Relaxed structures: RbScTe2

Films of RbScTe2 with (11-20) faces were cut to different thicknesses. Each has the bulk's composition, and bare surfaces. Indices refer to the conventional cell of the ordered crystal (R-3m). The in-plane lattice was held at the bulk's, and all atoms relaxed.

RbScTe2 (R-3m), relaxed in HSE06:
{"group": "R-3m", "cell": {"a": 4.323, "c": 25.342}, "sites": [["Rb", "3a", 0, 0, 0], ["Sc", "3b", 0, 0, 0.5], ["Te", "6c", 0, 0, 0.2297]]}

The (11-20) surface of RbScTe2 (R-3m), 4.3 Å film, relaxed in HSE06:
8
Lattice="8.8058 -0.0108 0 -2.1148 7.1853 0 0 0 15.13" pbc="T T F"
Rb -1.057 3.593 6.189
Te 2.26 1.382 6.296
Te 4.431 5.793 6.296
Sc 4.403 -0.005 7.49
Sc 3.346 3.587 7.64
Te 5.489 2.2 8.833
Te 1.202 4.974 8.833
Rb 0 0 8.941

The (11-20) surface of RbScTe2 (R-3m), 4.3 Å film, relaxed in PBEsol:
8
Lattice="8.706 -0.0022 0 -2.0839 7.0802 0 0 0 15.13" pbc="T T F"
Rb -1.042 3.54 6.207
Te 2.208 1.363 6.31
Te 4.414 5.715 6.31
Sc 4.353 -0.001 7.48
Sc 3.311 3.539 7.65
Te 5.456 2.175 8.82
Te 1.166 4.903 8.82
Rb 0 0 8.923

The (11-20) surface of RbScTe2 (R-3m), 4.3 Å film, relaxed in r2SCAN:
8
Lattice="8.8062 -0.0157 0 -2.1189 7.1991 0 0 0 15.13" pbc="T T F"
Rb -1.059 3.6 6.175
Te 2.257 1.382 6.292
Te 4.43 5.801 6.292
Sc 4.403 -0.008 7.49
Sc 3.344 3.592 7.64
Te 5.49 2.202 8.838
Te 1.198 4.982 8.838
Rb 0 0 8.955

The (11-20) surface of RbScTe2 (R-3m), 4.3 Å film, relaxed in r2SCAN+D3(BJ)-ATM:
8
Lattice="8.757 -0.0131 0 -2.1049 7.1518 0 0 0 15.13" pbc="T T F"
Rb -1.052 3.576 6.163
Te 2.235 1.369 6.285
Te 4.417 5.77 6.285
Sc 4.378 -0.007 7.492
Sc 3.326 3.569 7.638
Te 5.47 2.194 8.845
Te 1.182 4.945 8.845
Rb 0 0 8.967

The (11-20) surface of RbScTe2 (R-3m), 6.4 Å film, relaxed in HSE06:
12
Lattice="8.8058 -0.0108 0 -2.1148 7.1853 0 0 0 17.26" pbc="T T F"
Rb -1.057 3.593 5.923
Te 2.379 1.774 6.368
Te 4.312 5.4 6.368
Sc 4.403 -0.005 6.932
Rb 0 0 8.63
Te 5.75 1.885 8.63
Sc 3.346 3.587 8.63
Te 0.941 5.289 8.63
Sc 4.403 -0.005 10.328
Te 2.379 1.774 10.892
Te 4.312 5.4 10.892
Rb -1.057 3.593 11.337

The (11-20) surface of RbScTe2 (R-3m), 6.4 Å film, relaxed in PBEsol:
12
Lattice="8.706 -0.0022 0 -2.0839 7.0802 0 0 0 17.26" pbc="T T F"
Rb -1.042 3.54 5.983
Te 2.332 1.772 6.398
Te 4.29 5.306 6.398
Sc 4.353 -0.001 6.944
Rb 0 0 8.63
Te 5.703 1.864 8.63
Sc 3.311 3.539 8.63
Te 0.919 5.215 8.63
Sc 4.353 -0.001 10.316
Te 2.332 1.772 10.862
Te 4.29 5.306 10.862
Rb -1.042 3.54 11.277

The (11-20) surface of RbScTe2 (R-3m), 6.4 Å film, relaxed in r2SCAN:
12
Lattice="8.8062 -0.0157 0 -2.1189 7.1991 0 0 0 17.26" pbc="T T F"
Rb -1.059 3.6 5.922
Te 2.368 1.772 6.361
Te 4.319 5.411 6.361
Sc 4.403 -0.008 6.928
Rb 0 0 8.63
Te 5.753 1.884 8.63
Sc 3.344 3.592 8.63
Te 0.934 5.299 8.63
Sc 4.403 -0.008 10.332
Te 2.368 1.772 10.899
Te 4.319 5.411 10.899
Rb -1.059 3.6 11.338

The (11-20) surface of RbScTe2 (R-3m), 6.4 Å film, relaxed in r2SCAN+D3(BJ)-ATM:
12
Lattice="8.757 -0.0131 0 -2.1049 7.1518 0 0 0 17.26" pbc="T T F"
Rb -1.052 3.576 5.923
Te 2.342 1.764 6.362
Te 4.31 5.375 6.362
Sc 4.378 -0.007 6.93
Rb 0 0 8.63
Te 5.732 1.879 8.63
Sc 3.326 3.569 8.63
Te 0.92 5.26 8.63
Sc 4.378 -0.007 10.33
Te 2.342 1.764 10.898
Te 4.31 5.375 10.898
Rb -1.052 3.576 11.337

The (11-20) surface of RbScTe2 (R-3m), 8.5 Å film, relaxed in HSE06:
16
Lattice="8.8058 -0.0108 0 -2.1148 7.1853 0 0 0 19.3899" pbc="T T F"
Rb -1.057 3.593 6.065
Te 2.429 1.744 6.242
Te 4.262 5.431 6.242
Sc 4.403 -0.005 7.137
Rb 0 0 8.261
Sc 3.346 3.587 8.291
Te 5.669 1.826 8.796
Te 1.022 5.349 8.796
Te 2.08 1.756 10.594
Te 4.611 5.419 10.594
Sc 4.403 -0.005 11.099
Rb -1.057 3.593 11.129
Sc 3.346 3.587 12.253
Te 5.32 1.838 13.148
Te 1.371 5.337 13.148
Rb 0 0 13.325

The (11-20) surface of RbScTe2 (R-3m), 8.5 Å film, relaxed in PBEsol:
16
Lattice="8.706 -0.0022 0 -2.0839 7.0802 0 0 0 19.3899" pbc="T T F"
Rb -1.042 3.54 6.158
Te 2.381 1.734 6.29
Te 4.241 5.344 6.29
Sc 4.353 -0.001 7.16
Rb 0 0 8.278
Sc 3.311 3.539 8.33
Te 5.623 1.795 8.825
Te 0.999 5.283 8.825
Te 2.041 1.743 10.565
Te 4.581 5.335 10.565
Sc 4.353 -0.001 11.06
Rb -1.042 3.54 11.112
Sc 3.311 3.539 12.23
Te 5.283 1.804 13.1
Te 1.339 5.275 13.1
Rb 0 0 13.232

The (11-20) surface of RbScTe2 (R-3m), 8.5 Å film, relaxed in r2SCAN:
16
Lattice="8.8062 -0.0157 0 -2.1189 7.1991 0 0 0 19.3899" pbc="T T F"
Rb -1.059 3.6 6.057
Te 2.419 1.741 6.232
Te 4.269 5.443 6.232
Sc 4.403 -0.008 7.129
Rb 0 0 8.272
Sc 3.344 3.592 8.272
Te 5.676 1.831 8.78
Te 1.012 5.353 8.78
Te 2.071 1.753 10.61
Te 4.616 5.43 10.61
Sc 4.403 -0.008 11.118
Rb -1.059 3.6 11.118
Sc 3.344 3.592 12.261
Te 5.328 1.843 13.158
Te 1.359 5.34 13.158
Rb 0 0 13.333

The (11-20) surface of RbScTe2 (R-3m), 8.5 Å film, relaxed in r2SCAN+D3(BJ)-ATM:
16
Lattice="8.757 -0.0131 0 -2.1049 7.1518 0 0 0 19.3899" pbc="T T F"
Rb -1.052 3.576 6.073
Te 2.394 1.733 6.239
Te 4.258 5.405 6.239
Sc 4.378 -0.007 7.13
Rb 0 0 8.276
Sc 3.326 3.569 8.287
Te 5.654 1.819 8.788
Te 0.998 5.32 8.788
Te 2.05 1.744 10.602
Te 4.602 5.395 10.602
Sc 4.378 -0.007 11.103
Rb -1.052 3.576 11.114
Sc 3.326 3.569 12.26
Te 5.31 1.829 13.151
Te 1.342 5.309 13.151
Rb 0 0 13.317

The (11-20) surface of RbScTe2 (R-3m), 10.6 Å film, relaxed in HSE06:
20
Lattice="8.8058 -0.0108 0 -2.1148 7.1853 0 0 0 21.5199" pbc="T T F"
Rb -1.057 3.593 5.946
Te 2.366 1.767 6.301
Te 4.325 5.407 6.301
Sc 4.403 -0.005 6.959
Rb 0 0 8.447
Sc 3.346 3.587 8.453
Te 5.67 1.769 8.678
Te 1.021 5.405 8.678
Sc 4.403 -0.005 10.76
Te 2.216 1.944 10.76
Rb -1.057 3.593 10.76
Te 4.475 5.231 10.76
Te 5.67 1.769 12.842
Te 1.021 5.405 12.842
Rb 0 0 13.072
Sc 3.346 3.587 13.067
Sc 4.403 -0.005 14.561
Te 2.366 1.767 15.218
Te 4.325 5.407 15.218
Rb -1.057 3.593 15.574

The (11-20) surface of RbScTe2 (R-3m), 10.6 Å film, relaxed in PBEsol:
20
Lattice="8.706 -0.0022 0 -2.0839 7.0802 0 0 0 21.5199" pbc="T T F"
Rb -1.042 3.54 6.053
Te 2.317 1.757 6.361
Te 4.306 5.321 6.361
Sc 4.353 -0.001 6.99
Rb 0 0 8.493
Sc 3.311 3.539 8.484
Te 5.619 1.745 8.713
Te 1.003 5.333 8.713
Sc 4.353 -0.001 10.76
Te 2.17 1.926 10.76
Rb -1.042 3.54 10.76
Te 4.452 5.152 10.76
Te 5.619 1.745 12.807
Te 1.003 5.333 12.807
Rb 0 0 13.027
Sc 3.311 3.539 13.036
Sc 4.353 -0.001 14.529
Te 2.317 1.757 15.159
Te 4.306 5.321 15.159
Rb -1.042 3.54 15.467

The (11-20) surface of RbScTe2 (R-3m), 10.6 Å film, relaxed in r2SCAN:
20
Lattice="8.8062 -0.0157 0 -2.1189 7.1991 0 0 0 21.5199" pbc="T T F"
Rb -1.059 3.6 5.946
Te 2.356 1.766 6.288
Te 4.331 5.418 6.288
Sc 4.403 -0.008 6.946
Sc 3.344 3.592 8.438
Rb 0 0 8.455
Te 5.674 1.768 8.668
Te 1.013 5.415 8.668
Sc 4.403 -0.008 10.76
Te 2.204 1.943 10.76
Rb -1.059 3.6 10.76
Te 4.483 5.241 10.76
Te 5.674 1.768 12.852
Te 1.013 5.415 12.852
Rb 0 0 13.065
Sc 3.344 3.592 13.082
Sc 4.403 -0.008 14.574
Te 2.356 1.766 15.231
Te 4.331 5.418 15.231
Rb -1.059 3.6 15.574

The (11-20) surface of RbScTe2 (R-3m), 10.6 Å film, relaxed in r2SCAN+D3(BJ)-ATM:
20
Lattice="8.757 -0.0131 0 -2.1049 7.1518 0 0 0 21.5199" pbc="T T F"
Rb -1.052 3.576 5.969
Te 2.328 1.756 6.302
Te 4.324 5.383 6.302
Sc 4.378 -0.007 6.953
Rb 0 0 8.476
Sc 3.326 3.569 8.45
Te 5.651 1.76 8.677
Te 1.001 5.379 8.677
Sc 4.378 -0.007 10.76
Te 2.181 1.931 10.76
Rb -1.052 3.576 10.76
Te 4.471 5.208 10.76
Te 5.651 1.76 12.843
Te 1.001 5.379 12.843
Rb 0 0 13.044
Sc 3.326 3.569 13.07
Sc 4.378 -0.007 14.567
Te 2.328 1.756 15.218
Te 4.324 5.383 15.218
Rb -1.052 3.576 15.551
